Relaxed point defects in Cd4SeS3 (Pmn21)

Each is one defect in a periodic cell, named by the atoms that it adds and removes. Nearby atoms may have rearranged, and its site needn't be the most stable one. Unless it was free, the lattice is the bulk crystal's, which may come from another functional.

Ag in place of one Cd atom (AgCd47S36Se12, charge -1), relaxed in r2SCAN+rVV10:
96
Lattice="8.371 7.2504 -6.8124 -8.371 7.2504 -6.8124 0 14.5008 6.8124" pbc="T T T"
Ag 0.009 20.398 -10.364
Cd 0.004 13.234 -10.326
S -2.094 12.086 -9.465
S 2.1 12.086 -9.465
Se 0.003 15.716 -9.465
Se 0.002 22.898 -9.481
Cd -2.041 19.293 -6.966
Cd 2.027 19.294 -6.967
Cd -4.199 8.538 -6.913
Cd 4.187 8.537 -6.912
Cd -2.056 12.049 -6.925
Cd -6.365 12.063 -6.92
Cd 2.045 12.05 -6.926
Cd 6.354 12.062 -6.92
Cd -4.195 15.784 -6.918
Cd 4.181 15.785 -6.918
Cd -0.006 22.917 -6.875
Cd -0.006 8.418 -6.801
Cd -0.007 15.679 -6.823
S -6.29 9.67 -6.054
S -2.091 9.667 -6.056
S 2.08 9.667 -6.056
S 6.279 9.671 -6.054
S -0.005 13.259 -6.057
S -2.089 16.917 -6.055
S 2.077 16.918 -6.056
S -2.088 24.161 -6.053
S 2.076 24.161 -6.053
S -0.005 27.756 -6.055
Se -4.193 13.297 -6.048
Se 4.183 13.297 -6.048
S -0.006 20.511 -6.049
Cd 0.004 5.975 -3.491
Cd -2.147 9.714 -3.514
Cd 2.153 9.714 -3.514
Cd -6.22 9.757 -3.507
Cd 6.228 9.759 -3.506
Cd 0.004 13.222 -3.517
Cd -6.271 16.937 -3.506
Cd 6.278 16.937 -3.506
Cd -2.149 16.96 -3.524
Cd 2.155 16.96 -3.526
Cd 0.004 20.47 -3.528
Cd -2.138 24.209 -3.523
Cd 2.145 24.209 -3.523
Cd -4.181 6.08 -3.405
Cd 4.189 6.081 -3.404
Cd -4.211 13.317 -3.392
Cd 4.22 13.318 -3.393
Cd -4.179 20.583 -3.408
Cd 4.187 20.583 -3.408
S -2.103 4.829 -2.659
S 2.109 4.829 -2.658
S -2.092 12.095 -2.655
S 2.098 12.095 -2.655
S -4.187 15.751 -2.652
S 4.191 15.751 -2.652
S -6.259 19.34 -2.654
S 6.265 19.341 -2.654
S -4.185 8.488 -2.646
Se 0.002 8.467 -2.646
S 4.19 8.489 -2.646
S -6.257 12.094 -2.647
S 6.266 12.096 -2.647
Se 0.003 15.713 -2.643
S -2.094 19.34 -2.646
S 2.1 19.34 -2.645
S -4.18 22.998 -2.64
Se 0.003 22.953 -2.632
S 4.186 22.999 -2.64
Cd -2.054 12.037 -0.119
Cd 2.042 12.037 -0.119
Cd -4.199 15.776 -0.12
Cd 4.186 15.777 -0.12
Cd -6.339 19.282 -0.123
Cd -2.047 19.291 -0.112
Cd 2.035 19.292 -0.112
Cd 6.328 19.282 -0.123
Cd -0.006 1.181 0.012
Cd -0.007 8.39 0.015
Cd -0.006 15.664 0
S -0.006 6.007 0.744
S -2.089 9.668 0.756
S 2.077 9.667 0.756
Se -4.195 13.296 0.766
S -0.005 13.251 0.762
Se 4.183 13.297 0.766
S -2.092 16.91 0.752
S 2.08 16.911 0.752
Se -4.194 20.545 0.76
S -0.005 20.503 0.773
Se 4.184 20.545 0.761
Cd 0.004 13.207 3.302
Cd -2.139 16.956 3.289
Cd 2.147 16.956 3.289
Se 0.003 15.7 4.173

Ag in place of one Cd atom (AgCd47S36Se12, atomic moments summing to 0.7 μB), relaxed in r2SCAN+rVV10:
96
Lattice="8.371 7.2504 -6.8124 -8.371 7.2504 -6.8124 0 14.5008 6.8124" pbc="T T T"
Cd 0.002 13.255 -10.321
Ag 0.009 20.394 -10.301
S -2.094 12.099 -9.468
S 2.098 12.099 -9.467
Se 0.001 15.755 -9.466
Se 0.007 22.854 -9.432
Cd -2.05 19.321 -6.955
Cd 4.18 8.549 -6.913
Cd -4.193 8.551 -6.912
Cd -6.364 12.079 -6.932
Cd -2.048 12.058 -6.928
Cd 2.037 12.057 -6.927
Cd 6.349 12.078 -6.93
Cd -4.193 15.796 -6.916
Cd 4.184 15.797 -6.918
Cd 2.041 19.321 -6.95
Cd -0.007 8.43 -6.802
Cd -0.005 15.694 -6.819
Cd -0.003 22.915 -6.788
S -6.287 9.694 -6.057
S -2.088 9.682 -6.052
S 2.077 9.68 -6.053
S 6.273 9.695 -6.056
Se -4.191 13.309 -6.058
S -0.005 13.28 -6.057
Se 4.179 13.312 -6.058
S -2.09 16.944 -6.068
S 2.081 16.943 -6.068
S -2.091 24.172 -6.054
S 2.085 24.172 -6.054
S -0.005 20.505 -6.033
S -0.004 27.781 -6.049
Cd 0 5.974 -3.5
Cd -2.143 9.713 -3.515
Cd 2.141 9.712 -3.516
Cd -6.235 9.796 -3.523
Cd 6.233 9.795 -3.52
Cd 0.004 13.234 -3.518
Cd -6.236 16.906 -3.516
Cd 6.249 16.902 -3.515
Cd -2.131 16.984 -3.532
Cd 2.146 16.981 -3.533
Cd 0.005 20.479 -3.501
Cd -2.146 24.214 -3.515
Cd 2.152 24.214 -3.515
Cd -4.193 6.109 -3.399
Cd 4.195 6.105 -3.401
Cd -4.148 13.341 -3.411
Cd 4.159 13.339 -3.412
Cd -4.198 20.57 -3.396
Cd 4.208 20.566 -3.394
S 2.114 4.85 -2.661
S -2.114 4.851 -2.659
S -6.241 12.165 -2.652
S 6.251 12.165 -2.655
S -4.206 8.53 -2.647
Se -0.001 8.458 -2.634
S 4.206 8.528 -2.646
S -2.078 12.088 -2.644
S 2.087 12.088 -2.646
Se 0.007 15.721 -2.649
S -4.16 15.756 -2.643
S 4.174 15.753 -2.644
S -6.287 19.298 -2.649
S 2.109 19.35 -2.639
S 6.295 19.295 -2.65
S -2.099 19.352 -2.639
S -4.189 22.992 -2.64
Se 0.003 22.967 -2.635
S 4.195 22.989 -2.64
Cd -2.041 12.039 -0.108
Cd 2.034 12.039 -0.111
Cd -4.181 15.784 -0.104
Cd 4.175 15.784 -0.105
Cd -6.336 19.303 -0.107
Cd -2.044 19.305 -0.105
Cd 2.034 19.303 -0.105
Cd 6.328 19.302 -0.107
Cd -0.009 1.203 0.02
Cd -0.006 8.365 0.016
Cd -0.004 15.681 -0.003
S -0.007 5.986 0.793
S -2.075 9.659 0.762
S 2.065 9.658 0.761
Se -4.178 13.302 0.776
S -0.003 13.269 0.764
Se 4.172 13.302 0.774
S -2.085 16.928 0.759
S 2.079 16.925 0.758
S -0.004 20.519 0.771
Se -4.193 20.564 0.766
Se 4.184 20.56 0.764
Cd 0.003 13.228 3.3
Cd -2.145 16.972 3.295
Cd 2.147 16.97 3.294
Se 0.001 15.714 4.18

As in place of one S atom (AsCd24S17Se6, charge +1), relaxed in r2SCAN+rVV10:
48
Lattice="0 7.2504 -6.8124 8.371 0 -6.8124 -8.371 -7.2504 -6.8124" pbc="T T T"
Cd -0.003 -1.25 -17.238
Cd 2.122 2.488 -17.109
S -2.035 -2.408 -16.276
Se -0.014 1.204 -16.269
Cd 1.759 -3.019 -14.152
Cd -1.644 -2.536 -13.792
Cd 6.276 4.709 -13.811
Cd -4.165 1.182 -13.749
Cd 3.91 1.348 -13.714
Cd -0.05 -6.254 -13.627
Cd 0 1.306 -13.624
S -2.012 -4.845 -12.865
Se -3.853 -1.284 -12.884
Se 3.092 -1.077 -12.766
S -2.158 2.423 -12.806
S 1.979 2.646 -12.765
As 0.554 -1.063 -12.694
Cd -6.196 -4.883 -10.462
Cd 6.224 2.477 -10.375
Cd -2.127 -4.778 -10.341
Cd -4.151 -1.121 -10.254
Cd 3.987 -1.141 -10.172
Cd -2.179 2.498 -10.25
Cd 2.118 2.523 -10.243
Cd 4.245 6.103 -10.151
Cd 0.056 -1.292 -10.142
S -6.25 -2.451 -9.703
S -4.169 -5.969 -9.45
S 4.179 1.279 -9.484
S -2.117 -2.4 -9.421
S -4.221 1.245 -9.419
Se -0.036 1.257 -9.416
S 2.123 4.92 -9.418
S 2.079 -2.477 -9.223
Cd -1.713 -2.631 -6.997
Cd 4.239 1.335 -6.962
Cd 2.239 4.827 -6.883
Cd -0.078 1.277 -6.807
Cd 2.088 -2.221 -6.705
S -2.258 2.34 -6.087
S 2.099 2.403 -6.147
S 0.03 5.84 -6.135
S -6.298 -5.072 -6.012
Se 4.318 -1.106 -5.979
S -0.078 -1.118 -5.942
Cd -0.02 -1.241 -3.391
S -2.219 -2.33 -2.727
Se 0.001 1.279 -2.632

As in place of one S atom (AsCd24S17Se6, charge +3), relaxed in r2SCAN+rVV10:
48
Lattice="0 7.2504 -6.8124 8.371 0 -6.8124 -8.371 -7.2504 -6.8124" pbc="T T T"
Cd 2.092 2.403 -17.362
Cd 0.058 -1.286 -17.174
S -2.081 -2.356 -16.361
Se -0.01 1.22 -16.328
Cd -2.452 -2.719 -13.964
Cd 1.786 -2.72 -13.858
Cd -4.231 1.111 -13.933
Cd -0.059 -6.203 -13.795
Cd 4.155 1.415 -13.835
Cd -0.092 1.744 -13.834
Cd 6.443 4.714 -13.749
S -2.007 -4.863 -12.875
Se -4.229 -1.266 -12.856
S 2.056 2.446 -12.867
S -2.254 2.268 -12.813
Se 4.214 -0.929 -12.524
As 1.84 -0.966 -11.957
Cd -6.255 -4.789 -10.377
Cd -2.161 -4.786 -10.366
Cd 6.202 2.496 -10.357
Cd 4.211 6.081 -10.372
Cd -2.221 2.368 -10.288
Cd 2.104 2.382 -10.305
Cd -4.219 -1.143 -10.228
S 2.089 -2.29 -10.068
Cd 4.433 -1.028 -9.751
S -4.206 -6.029 -9.606
S 2.094 4.848 -9.647
S -6.275 -2.432 -9.466
S -4.313 1.257 -9.494
S -1.999 4.738 -9.468
S -2.256 -2.474 -9.353
Se -0.054 1.215 -9.434
S 4.179 1.39 -9.336
Cd -0.067 -1.344 -9.11
Cd 2.001 4.805 -7.091
Cd -2.494 -2.653 -6.846
Cd -0.044 1.274 -6.779
Cd 4.153 1.384 -6.803
Cd 2.006 -2.347 -6.315
S -0.249 -1.296 -6.291
S -6.31 -5.037 -6.219
Se 4.258 -1.182 -6.232
S 2.032 2.472 -6.082
S 0.026 5.979 -6.061
S -2.152 2.405 -6.049
Cd -0.027 -1.273 -3.628
Se -0.044 1.186 -2.78

As in place of one S atom (AsCd24S17Se6, charge +2, atomic moments summing to 0.6 μB), relaxed in r2SCAN+rVV10:
48
Lattice="0 7.2504 -6.8124 8.371 0 -6.8124 -8.371 -7.2504 -6.8124" pbc="T T T"
Cd -0.082 -1.229 -17.252
Cd 2.168 2.597 -17.005
S -2.087 -2.394 -16.276
Se 0.066 1.216 -16.323
Cd 1.645 -2.213 -14.176
Cd -3.964 1.329 -13.93
Cd -0.507 -6.267 -13.822
Cd -2.218 -2.363 -13.766
Cd 4.22 1.666 -13.823
Cd 0.104 1.081 -13.691
Cd 6.314 4.701 -13.73
S -2.177 -4.741 -12.878
Se -4.304 -1.051 -12.884
S -1.904 2.333 -12.868
S -0.131 -1.288 -12.8
S 2.101 2.338 -12.791
Cd -6.125 -4.8 -10.392
Cd -2.065 -4.759 -10.348
Cd -4.125 -1.128 -10.262
Cd -2.103 2.457 -10.348
Cd 6.263 2.477 -10.292
Cd 4.201 6.042 -10.267
Cd 0.018 -1.273 -10.249
Cd 2.182 2.432 -10.25
Cd 4.121 -1.217 -10.01
S -6.286 -2.362 -9.729
S -4.108 -6.024 -9.585
S -2.119 -2.399 -9.462
Se 0.01 1.213 -9.451
S 4.242 1.222 -9.459
S 2.111 4.84 -9.503
S -4.162 1.251 -9.439
S -2.114 4.815 -9.44
S 2.026 -2.35 -9.211
Cd -1.99 -2.568 -6.966
Cd 2.043 4.794 -6.992
Cd 4.117 1.268 -6.918
Cd 0.043 1.111 -6.843
Cd 1.956 -2.461 -6.69
Se 4.197 -1.228 -6.076
S 2.057 2.437 -6.088
S -0.025 5.993 -6.13
S -0.119 -1.243 -5.969
S -2.024 2.342 -6.002
As -5.473 -4.115 -5.851
Se -4.402 -1.937 -5.851
Cd -0.016 -1.283 -3.444
Se 0.082 1.251 -2.671

As in place of one S atom (AsCd48S35Se12, charge -1), relaxed in r2SCAN+rVV10:
96
Lattice="8.371 7.2504 -6.8124 -8.371 7.2504 -6.8124 0 14.5008 6.8124" pbc="T T T"
Cd 0.045 20.439 -10.371
Cd -0.001 13.251 -10.346
S -2.092 12.085 -9.471
S 2.106 12.105 -9.486
Se 0.013 22.932 -9.473
Se 0.019 15.706 -9.417
Cd -6.35 12.029 -6.966
Cd 2.041 12.056 -6.952
Cd -2.02 19.305 -6.962
Cd 4.176 8.537 -6.944
Cd -4.194 8.552 -6.949
Cd -2.075 12.035 -6.927
Cd 6.365 12.028 -6.932
Cd -4.164 15.809 -6.941
Cd 4.194 15.768 -6.89
Cd 2.045 19.299 -6.899
Cd 0.017 8.421 -6.832
Cd -0.01 15.66 -6.792
Cd 0.017 22.929 -6.832
As -6.288 9.666 -6.075
S -2.049 9.655 -6.084
S 2.088 9.677 -6.075
S 6.26 9.655 -6.083
S -0.008 13.242 -6.053
Se -4.196 13.336 -6.083
Se 4.199 13.277 -6.054
S -2.074 16.944 -6.051
S -2.086 24.141 -6.083
S 2.088 24.188 -6.083
S -0.031 27.719 -6.063
S 2.084 16.912 -6.046
S 0.001 20.522 -6.044
Cd -2.176 9.688 -3.561
Cd 6.275 9.687 -3.557
Cd -0.008 5.975 -3.536
Cd -6.195 9.717 -3.548
Cd 2.153 9.692 -3.538
Cd -0.007 13.195 -3.52
Cd -4.209 13.309 -3.45
Cd -2.139 16.94 -3.516
Cd 2.15 16.944 -3.516
Cd 6.238 16.939 -3.515
Cd -6.223 16.955 -3.529
Cd 0.006 20.468 -3.508
Cd -2.131 24.218 -3.545
Cd 2.152 24.233 -3.549
Cd -4.174 6.101 -3.43
Cd 4.202 6.085 -3.422
Cd 4.206 13.306 -3.413
Cd -4.182 20.564 -3.427
Cd 4.193 20.58 -3.396
S -2.096 4.833 -2.661
S 2.105 4.869 -2.71
Se -0.007 8.466 -2.666
S 4.209 8.505 -2.665
S -2.119 12.072 -2.679
S 2.108 12.075 -2.669
S 6.303 12.074 -2.68
S -4.185 15.729 -2.661
S -6.264 19.333 -2.656
S -2.094 19.324 -2.665
S 6.278 19.324 -2.669
S -4.148 22.971 -2.697
Se 0.017 22.963 -2.666
S 4.186 23.005 -2.67
S -4.166 8.481 -2.595
S -6.26 12.094 -2.603
Se 0.007 15.683 -2.637
S 4.192 15.724 -2.642
S 2.108 19.325 -2.645
Cd 2.044 12.029 -0.137
Cd -2.062 12.054 -0.149
Cd -4.195 15.788 -0.127
Cd 4.168 15.77 -0.1
Cd -6.317 19.341 -0.109
Cd -2.034 19.268 -0.129
Cd 2.047 19.272 -0.101
Cd 6.322 19.266 -0.135
Cd 0.014 1.159 -0.002
Cd -0.018 8.458 -0.024
Cd 0.021 15.66 0.013
S -0.01 6.062 0.734
S 2.088 9.664 0.746
S 0 13.235 0.733
Se 4.19 13.276 0.738
S -2.079 16.893 0.733
Se -4.146 20.537 0.746
S 0 20.504 0.734
Se 4.193 20.548 0.739
S -2.092 9.694 0.763
Se -4.183 13.312 0.772
S 2.088 16.906 0.788
Cd 0.009 13.208 3.274
Cd -2.133 16.963 3.27
Cd 2.149 16.953 3.359
Se -0.016 15.68 4.138

As in place of one S atom (AsCd48S35Se12, atomic moments summing to 0.6 μB), relaxed in r2SCAN+rVV10:
96
Lattice="8.371 7.2504 -6.8124 -8.371 7.2504 -6.8124 0 14.5008 6.8124" pbc="T T T"
Cd 0.018 13.277 -10.357
Cd 0.054 20.449 -10.363
S -2.071 12.111 -9.484
S 2.121 12.127 -9.5
Se 0.038 22.941 -9.491
Se 0.012 15.724 -9.412
Cd 4.163 8.556 -6.971
Cd -4.043 8.706 -6.997
Cd 2.069 12.097 -6.967
Cd 6.355 12.072 -6.956
Cd -2.014 19.331 -6.957
Cd 0.066 8.452 -6.857
Cd -2.005 12.105 -6.948
Cd -4.16 15.818 -6.937
Cd 4.223 15.813 -6.859
Cd 2.06 19.337 -6.907
Cd 0.006 15.714 -6.776
Cd 0.038 22.966 -6.846
S -1.966 9.737 -6.051
S 2.107 9.723 -6.076
S 6.225 9.706 -6.074
Se -4.166 13.325 -6.067
S 0.035 13.296 -6.053
S -2.08 16.963 -6.055
S 2.106 16.955 -6.054
S 0.013 20.557 -6.061
S -2.06 24.202 -6.11
S 2.105 24.248 -6.102
S -0.011 27.83 -6.078
As -6.262 9.685 -6.042
Se 4.218 13.316 -6.049
Cd -0.014 6.011 -3.564
Cd -2.11 24.251 -3.582
Cd 2.162 24.253 -3.566
Cd 4.247 6.123 -3.462
Cd -6.171 9.677 -3.478
Cd -2.135 9.717 -3.522
Cd 2.171 9.72 -3.541
Cd 6.272 9.718 -3.541
Cd 0.016 13.226 -3.518
Cd -6.207 16.983 -3.538
Cd -2.134 16.978 -3.517
Cd 2.162 16.979 -3.52
Cd 6.261 16.965 -3.519
Cd 0.013 20.492 -3.523
Cd -4.165 6.126 -3.428
Cd -4.195 13.325 -3.413
Cd 4.209 13.333 -3.403
Cd -4.173 20.594 -3.435
Cd 4.203 20.598 -3.414
S 2.129 4.878 -2.795
S -2.086 4.858 -2.682
Se 0.028 8.472 -2.651
S 4.216 8.515 -2.658
S -2.092 12.101 -2.672
S 2.121 12.094 -2.664
S 6.311 12.101 -2.678
S -4.173 15.747 -2.672
Se 0.013 15.719 -2.658
S 4.21 15.756 -2.664
S -6.252 19.361 -2.668
S -2.092 19.364 -2.664
S 2.116 19.361 -2.659
S 6.295 19.352 -2.681
S -4.138 23.021 -2.707
Se 0.025 22.991 -2.683
S 4.198 23.025 -2.691
S -4.122 8.497 -2.576
S -6.246 12.078 -2.628
Cd 2.115 4.861 -0.301
Cd -2.025 12.066 -0.139
Cd 2.053 12.065 -0.13
Cd -4.179 15.823 -0.137
Cd 4.198 15.81 -0.126
Cd 2.045 19.303 -0.12
Cd 6.354 19.333 -0.148
Cd -6.326 19.391 -0.127
Cd -2.082 19.38 -0.13
Cd -0.05 1.272 -0.021
Cd 0.027 8.42 -0.009
Cd -0.003 15.722 -0.014
S 0.067 5.982 0.717
S 2.103 9.684 0.738
S 0.013 13.296 0.725
Se 4.202 13.321 0.735
S 2.096 16.932 0.743
S -2.091 16.991 0.711
S -0.001 20.546 0.716
Se 4.196 20.576 0.714
Se -4.202 20.704 0.737
S -2.03 9.695 0.757
Se -4.156 13.342 0.75
Cd -2.131 16.986 3.246
Cd 0.018 13.231 3.259
Cd 2.149 16.95 3.288
Se -0.007 15.715 4.134

Ge in place of one Se atom (Cd24GeS18Se5, charge -2), relaxed in r2SCAN+rVV10:
48
Lattice="0 7.2504 -6.8124 8.371 0 -6.8124 -8.371 -7.2504 -6.8124" pbc="T T T"
Cd 0.019 -1.1 -17.104
Cd 2.044 2.415 -17.127
S -2.075 -2.463 -16.302
Ge -0.003 1.261 -16.306
Cd -2.019 -2.439 -13.769
Cd 1.994 -2.448 -13.79
Cd 0.005 1.123 -13.809
Cd -4.159 1.308 -13.783
Cd 4.139 1.29 -13.747
Cd 6.327 4.775 -13.747
Cd -0.004 -6.072 -13.485
S -2.138 -4.81 -12.907
Se -4.177 -1.187 -12.87
S -0.004 -1.273 -12.786
S -2.078 2.4 -12.832
S 2.079 2.403 -12.808
Cd -6.246 -4.819 -10.328
Cd -2.032 -4.801 -10.297
Cd -0.004 -1.355 -10.271
Cd 4.203 -1.162 -10.252
Cd 6.247 2.434 -10.334
Cd -2.098 2.466 -10.33
Cd 2.174 2.473 -10.312
Cd -4.254 -1.082 -10.21
Cd 4.266 6.091 -10.209
S -4.213 -6.004 -9.5
S -6.276 -2.451 -9.507
S -2.189 -2.334 -9.465
Se 0.036 1.19 -9.452
S 4.198 1.238 -9.454
S -4.142 1.32 -9.451
S -2.083 4.858 -9.472
S 2.137 4.857 -9.468
S 2.155 -2.368 -9.447
Cd -2.065 -2.511 -6.953
Cd 2.03 -2.51 -6.937
Cd 4.179 1.267 -6.918
Cd 2.059 4.796 -6.928
Cd -0.012 1.141 -6.825
S -6.241 -4.812 -6.107
Se -4.2 -1.209 -6.076
S -2.094 2.386 -6.063
S 2.066 2.396 -6.068
S -0.002 5.952 -6.091
S -0.014 -1.273 -6.044
Se 4.174 -1.23 -6.05
Cd 0.033 -1.264 -3.499
Se -0.012 1.195 -2.574

Ge in place of one Se atom (Cd24GeS18Se5, charge +2), relaxed in r2SCAN+rVV10:
48
Lattice="0 7.2504 -6.8124 8.371 0 -6.8124 -8.371 -7.2504 -6.8124" pbc="T T T"
Cd 0.057 -0.735 -17.222
Cd 1.617 2.093 -17.181
S -1.978 -2.148 -16.403
Ge 1.929 0.098 -15.217
Cd -2.066 -2.425 -13.901
Cd -0.015 -6.104 -13.797
Cd -4.229 1.215 -13.744
Cd 6.289 4.875 -13.732
Cd 2.084 -2.598 -13.635
Cd 4.308 1.297 -13.541
S -2.082 -4.821 -13.014
Se -4.178 -1.253 -12.869
S -0.008 -1.319 -12.894
S 2.096 2.433 -12.891
Cd -0.059 1.172 -12.827
S -2.199 2.405 -12.801
Cd -2.443 -4.646 -10.59
Cd -6.294 -4.765 -10.417
Cd 6.211 2.666 -10.357
Cd 0.098 -1.373 -10.319
Cd -3.991 -1.248 -10.261
Cd -2.29 2.535 -10.252
Cd 2.135 2.539 -10.302
Cd 4.175 6.125 -10.3
Cd 4.107 -1.21 -10.173
S 2.084 -2.702 -9.566
Se -0.077 1.186 -9.58
S 4.19 1.279 -9.565
S -4.235 -5.94 -9.477
S -2.119 4.89 -9.455
S 2.089 4.919 -9.485
S -1.994 -2.516 -9.417
S -6.275 -2.238 -9.423
S -4.351 1.138 -9.352
Cd 2 -2.456 -7.047
Cd 4.15 1.296 -7.035
Cd 1.997 4.838 -6.957
Cd -2.042 -2.471 -6.866
Cd 0.02 1.177 -6.885
S 0.002 -1.231 -6.113
Se 4.106 -1.173 -6.123
S -2.001 2.492 -6.079
S 2.082 2.455 -6.123
S -0.021 6.063 -6.065
S -6.341 -4.947 -6.042
Se -4.187 -1.235 -6.01
Cd -0.016 -1.246 -3.578
Se -0.065 1.278 -2.764

Ge in place of one Se atom (Cd24GeS18Se5, charge +4), loosely relaxed in r2SCAN+rVV10:
48
Lattice="0 7.2504 -6.8124 8.371 0 -6.8124 -8.371 -7.2504 -6.8124" pbc="T T T"
Cd -0.049 -1.752 -17.346
S -2.172 -2.392 -16.3
Ge 1.602 2.086 -15.569
Cd 1.883 -2.449 -13.916
Cd -4.25 1.136 -13.942
Cd -2.118 -2.45 -13.79
Cd 6.308 4.731 -13.731
Cd -0.066 -6.128 -13.607
Cd 4.241 1.093 -13.398
S 1.949 2.335 -13.163
S -2.11 -4.832 -12.943
Se -4.24 -1.234 -12.878
S -0.07 -1.335 -12.815
Cd -0.245 1.116 -12.572
S -2.403 2.399 -12.615
Cd -2.6 -4.475 -10.576
Cd -6.279 -4.822 -10.381
Cd 4.161 6.044 -10.37
Cd 0.006 -1.678 -10.309
Cd -4.239 -1.028 -10.285
Cd 6.22 2.456 -10.316
Cd 2.062 2.493 -10.112
Cd 4.19 -1.15 -10.041
Cd -2.107 2.43 -9.994
S -4.201 -6.053 -9.605
S -6.253 -2.375 -9.568
Se 0 0.959 -9.576
S 2.045 4.884 -9.565
S 4.124 1.261 -9.519
S 2.114 -2.791 -9.36
S -2.221 -2.361 -9.372
S -2.105 4.837 -9.439
S -4.457 1.353 -9.259
Cd 4.131 1.327 -6.961
Cd 2.014 4.781 -7.021
Cd -2.168 -2.545 -6.848
Cd -0.008 1.125 -6.825
Cd 1.992 -2.331 -6.699
S -6.308 -4.851 -6.288
Se 4.202 -1.183 -6.166
S -0.145 -1.279 -6.079
S -2.082 2.364 -6.057
S 2.023 2.415 -6.12
S -0.026 5.975 -6.124
Se -4.359 -1.404 -5.889
Cd -4.953 -4.144 -4.401
Cd -0.056 -1.2 -3.541
Se -0.031 1.236 -2.616

Ge in place of one Se atom (Cd24GeS18Se5, charge +3, atomic moments summing to 0.4 μB), loosely relaxed in r2SCAN+rVV10:
48
Lattice="0 7.2504 -6.8124 8.371 0 -6.8124 -8.371 -7.2504 -6.8124" pbc="T T T"
Cd -0.036 -1.579 -17.331
Cd 2.33 2.596 -17.275
S -2.152 -2.305 -16.324
Ge 1.851 0.155 -15.454
Cd -2.085 -2.464 -13.82
Cd -4.21 1.231 -13.753
Cd 6.279 4.829 -13.753
Cd -0.054 -6.092 -13.669
Cd 2.082 -2.535 -13.638
Cd 4.255 1.273 -13.493
S -2.124 -4.842 -12.961
S -0.02 -1.304 -12.936
Se -4.213 -1.241 -12.918
Cd -0.083 1.181 -12.86
S 2.066 2.431 -12.935
S -2.211 2.425 -12.794
Cd -2.531 -4.586 -10.569
Cd -6.295 -4.862 -10.403
Cd 0.038 -1.344 -10.379
Cd -3.946 -1.225 -10.357
Cd 6.171 2.536 -10.36
Cd 2.103 2.555 -10.355
Cd -2.192 2.566 -10.251
Cd 4.12 6.133 -10.323
Cd 4.162 -1.11 -10.177
Se -0.063 1.186 -9.574
S -4.232 -5.966 -9.459
S 4.125 1.317 -9.528
S -2.129 4.909 -9.457
S 2.057 4.915 -9.518
S -2.005 -2.481 -9.407
S 2.094 -2.432 -9.447
S -6.209 -2.229 -9.422
S -4.293 1.117 -9.326
Cd 4.11 1.299 -7.009
Cd 2.009 4.785 -7.018
Cd -2.025 -2.459 -6.86
Cd 2.001 -2.408 -6.905
Cd -0.003 1.177 -6.892
S -6.327 -4.916 -6.074
S -0.023 -1.201 -6.066
Se 4.152 -1.161 -6.115
S 2.049 2.448 -6.09
S -2.031 2.464 -6.076
S -0.006 6.02 -6.122
Se -4.18 -1.249 -6.004
Cd -0.037 -1.195 -3.538
Se -0.069 1.298 -2.651

Ge in place of one Se atom (Cd48GeS36Se11, atomic moments summing to 1.1 μB), relaxed in r2SCAN+rVV10:
96
Lattice="8.371 7.2504 -6.8124 -8.371 7.2504 -6.8124 0 14.5008 6.8124" pbc="T T T"
Cd -0.008 13.126 -10.324
Cd 0 20.477 -10.348
S -2.125 12.058 -9.461
S 2.114 12.063 -9.462
Se -0.01 22.962 -9.479
Ge -0.013 15.681 -9.392
Cd -4.175 8.5 -6.969
Cd 4.156 8.501 -6.965
Cd -6.337 12.072 -6.989
Cd 6.313 12.071 -6.985
Cd -4.165 15.791 -6.955
Cd 4.122 15.792 -6.964
Cd 2.012 19.238 -6.958
Cd -2.054 12.014 -6.918
Cd 2.026 12.018 -6.918
Cd -2.044 19.248 -6.947
Cd -0.01 8.41 -6.826
Cd -0.035 15.488 -6.818
Cd -0.013 22.902 -6.837
S -6.278 9.676 -6.192
S 6.26 9.674 -6.183
S -2.101 9.629 -6.071
S 2.08 9.631 -6.07
Se -4.192 13.301 -6.082
Se 4.168 13.302 -6.082
S 2.025 16.878 -6.058
S -0.012 20.493 -6.077
S -2.088 24.164 -6.08
S 2.063 24.161 -6.077
S -2.072 16.887 -6.045
S -0.011 27.767 -6.05
S -0.016 13.12 -5.946
Cd -6.358 9.734 -3.67
Cd 6.324 9.743 -3.662
Cd -0.004 5.975 -3.554
Cd -6.228 16.942 -3.55
Cd 6.208 16.941 -3.554
Cd -2.188 9.681 -3.536
Cd 2.171 9.682 -3.535
Cd -2.155 16.94 -3.519
Cd 2.132 16.943 -3.535
Cd -0.006 20.452 -3.541
Cd -2.143 24.188 -3.549
Cd 2.133 24.188 -3.546
Cd -4.197 6.101 -3.428
Cd 4.195 6.101 -3.43
Cd -0.008 13.164 -3.421
Cd -4.189 13.32 -3.436
Cd 4.178 13.325 -3.434
Cd -4.184 20.562 -3.429
Cd 4.172 20.559 -3.43
S -2.109 4.846 -2.706
S 2.104 4.851 -2.709
S -4.284 8.519 -2.698
Se -0.008 8.457 -2.675
S 4.267 8.517 -2.69
S -6.276 12.081 -2.684
S 6.269 12.083 -2.678
S -4.198 15.727 -2.652
S 4.176 15.733 -2.654
S -6.275 19.324 -2.678
S -2.103 19.325 -2.664
S 2.09 19.323 -2.664
S 6.265 19.322 -2.679
Se -0.006 22.938 -2.658
S -4.186 22.981 -2.688
S 4.176 22.978 -2.685
S -2.139 12.047 -2.644
S 2.128 12.05 -2.646
Se -0.008 15.681 -2.64
Cd -0.01 1.171 -0.055
Cd -2.078 12.022 -0.111
Cd 2.046 12.02 -0.112
Cd -4.206 15.761 -0.118
Cd 4.177 15.769 -0.12
Cd -6.348 19.281 -0.143
Cd -2.057 19.278 -0.133
Cd 2.032 19.277 -0.134
Cd 6.324 19.283 -0.145
Cd -0.022 8.417 -0.026
Cd -0.013 15.661 -0.001
S -0.011 6.001 0.733
S -2.121 9.636 0.723
S 2.079 9.635 0.727
S -0.016 13.233 0.728
Se -4.227 13.275 0.745
Se 4.191 13.282 0.744
S -2.106 16.903 0.736
S 2.076 16.905 0.739
Se -4.204 20.529 0.74
S -0.012 20.494 0.726
Se 4.181 20.529 0.739
Cd -0.006 13.198 3.263
Cd -2.157 16.958 3.27
Cd 2.144 16.962 3.273
Se -0.005 15.692 4.115
